Relaxed structures: F-43m CdTe(110) on C2/c SrAl4O7(001)

2 cells of CdTe(110) on 1 of SrAl4O7(001), with [1-1-2] along [1-10]; the film is strained by −0.4% and −2.4% in the plane and +1.3% along its normal. The learned potential PET-MAD placed the film on the substrate, for up to three pairs of terminations. DFT then relaxed up to 6 Å on each side of the interface, with the rest of the substrate held and the rest of the film rigid, and the same atoms of each slab alone.

The interface (28 Al, 20 Cd, 49 O, 7 Sr and 20 Te atoms), relaxed in r2SCAN+rVV10:
124
Lattice="7.9122 0 0 2.7804 7.4076 0 0 0 53.76" pbc="T T F"
O 5.513 3.321 6.597
O 0.532 1.314 6.755
O 4.461 6.036 7.112
O 9.415 6.733 7.19
Sr 5.153 1.319 7.366
Al 3.204 7.108 7.398
Al 1.596 2.304 7.553
Al 5.341 4.657 7.613
O 1.522 3.929 7.961
Al 8.683 5.45 8.013
O 6.952 5.383 8.246
O 2.767 1.572 8.598
O 4.817 4.062 9.251
O 3.344 7.302 9.293
O 6.145 1.507 9.698
O 8.833 5.983 9.85
Al 2.119 0.539 9.884
Al 7.032 5.622 10.013
Al 6.975 0.094 10.197
Sr 2.61 3.799 10.203
Al 5.638 3.017 10.365
O 6.074 6.898 10.603
O 6.924 4.131 10.971
O 1.726 1.633 11.218
O 4.561 2.734 11.722
O 7.341 0.217 11.985
O 2.946 4.882 12.37
Al 0.644 1.4 12.563
Al 7.205 4.337 12.724
Sr 3.811 0.555 12.802
O 8.051 5.855 12.802
Al 9.769 6.114 12.879
Al 4.132 3.816 13.04
O 7.976 2.885 13.233
O 5.666 4.538 13.618
O 1.507 0.618 13.881
O 3.533 2.873 14.381
O 10.066 6.361 14.644
O 4.976 0.606 15.029
Al 3.688 7.082 15.222
Al 5.962 4.785 15.383
Sr 1.229 2.936 15.46
O 7.681 5.043 15.46
Al 8.527 6.562 15.538
Al 4.395 2.091 15.698
O 4.874 6.017 15.892
O 5.61 3.274 16.277
O 0.478 0.757 16.54
O 3.302 1.861 17.04
O 8.862 6.752 17.303
O 1.686 4.009 17.688
Al 7.297 0.527 17.881
Al 5.945 3.464 18.042
O 6.791 4.983 18.119
Sr 5.331 7.09 18.119
Al 8.51 5.241 18.197
Al 2.872 2.943 18.357
O 6.716 2.012 18.551
O 4.406 3.665 18.936
O 3.033 7.16 19.194
O 2.282 2 19.704
O 8.806 5.482 19.966
O 6.474 7.116 20.379
Al 2.415 6.237 20.542
Al 4.707 3.914 20.695
Sr 7.863 2.074 20.777
O 6.423 4.184 20.805
Al 7.289 5.691 20.896
Al 3.161 1.223 21.012
O 3.622 5.166 21.183
O 4.406 2.378 21.572
O 9.843 7.363 21.804
O 2.058 1.022 22.367
O 7.641 5.842 22.668
O 8.22 3.034 23.111
Sr 4.212 6.169 23.342
Al 8.912 7.025 23.265
Al 4.639 2.583 23.367
O 5.538 4.054 23.488
Al 1.71 2.191 23.617
Al 7.222 4.352 23.567
O 5.25 1.025 23.931
O 3.1 3.149 24.013
O 9.987 6.187 24.325
Cd 2.253 4.51 25.692
Cd 4.454 0.378 25.958
Te 1.75 1.044 26.003
Te 7.423 4.961 26.147
Te 3.352 4.737 28.245
Te 5.857 1.11 28.272
Cd 5.998 3.877 28.285
Cd 0.542 0.11 28.355
Cd 4.574 0.204 30.597
Te 1.912 1.101 30.597
Cd 2.008 3.907 30.597
Te 7.259 4.805 30.597
Cd 0.618 0.204 32.934
Te 5.868 1.101 32.934
Cd 5.964 3.907 32.934
Te 3.303 4.805 32.934
Cd 4.574 0.204 35.271
Te 1.912 1.101 35.271
Cd 2.008 3.907 35.271
Te 7.259 4.805 35.271
Cd 0.618 0.204 37.609
Te 5.868 1.101 37.608
Cd 5.964 3.907 37.609
Te 3.303 4.805 37.608
Cd 4.574 0.204 39.946
Te 1.912 1.101 39.946
Cd 2.008 3.907 39.946
Te 7.259 4.805 39.946
Cd 0.618 0.204 42.283
Te 5.868 1.101 42.283
Cd 5.964 3.907 42.283
Te 3.303 4.805 42.283
Te 1.968 1.129 44.563
Te 7.314 4.833 44.563
Cd 4.646 0.244 44.711
Cd 2.08 3.948 44.711
Cd 5.587 3.622 46.341
Cd 3.021 7.326 46.341
Te 5.751 0.997 47.17
Te 3.185 4.701 47.17

The strained slab of F-43m CdTe(110) alone (20 Cd and 20 Te atoms), relaxed in r2SCAN+rVV10:
40
Lattice="7.9122 0 0 2.7804 7.4076 0 0 0 34.56" pbc="T T F"
Te 1.792 1.006 6.548
Te 7.138 4.71 6.548
Cd 1.625 3.633 7.384
Cd 6.972 7.337 7.384
Cd 0.691 0.249 9.006
Cd 6.037 3.953 9.006
Te 5.923 1.133 9.161
Te 3.357 4.837 9.161
Cd 4.574 0.199 11.438
Te 1.912 1.096 11.438
Cd 2.008 3.902 11.438
Te 7.258 4.8 11.438
Cd 0.617 0.199 13.775
Te 5.868 1.096 13.775
Cd 5.964 3.902 13.775
Te 3.302 4.8 13.775
Cd 4.574 0.199 16.113
Te 1.912 1.096 16.113
Cd 2.008 3.902 16.113
Te 7.258 4.8 16.113
Cd 0.617 0.199 18.45
Te 5.868 1.096 18.45
Cd 5.964 3.902 18.45
Te 3.302 4.8 18.45
Cd 4.574 0.199 20.787
Te 1.912 1.096 20.787
Cd 2.008 3.902 20.787
Te 7.258 4.8 20.787
Cd 0.617 0.199 23.124
Te 5.868 1.096 23.124
Cd 5.964 3.902 23.124
Te 3.302 4.8 23.124
Te 1.967 1.125 25.404
Te 7.314 4.829 25.404
Cd 4.645 0.239 25.552
Cd 2.079 3.943 25.552
Cd 5.587 3.618 27.182
Cd 3.021 7.321 27.182
Te 5.75 0.992 28.012
Te 3.184 4.696 28.012
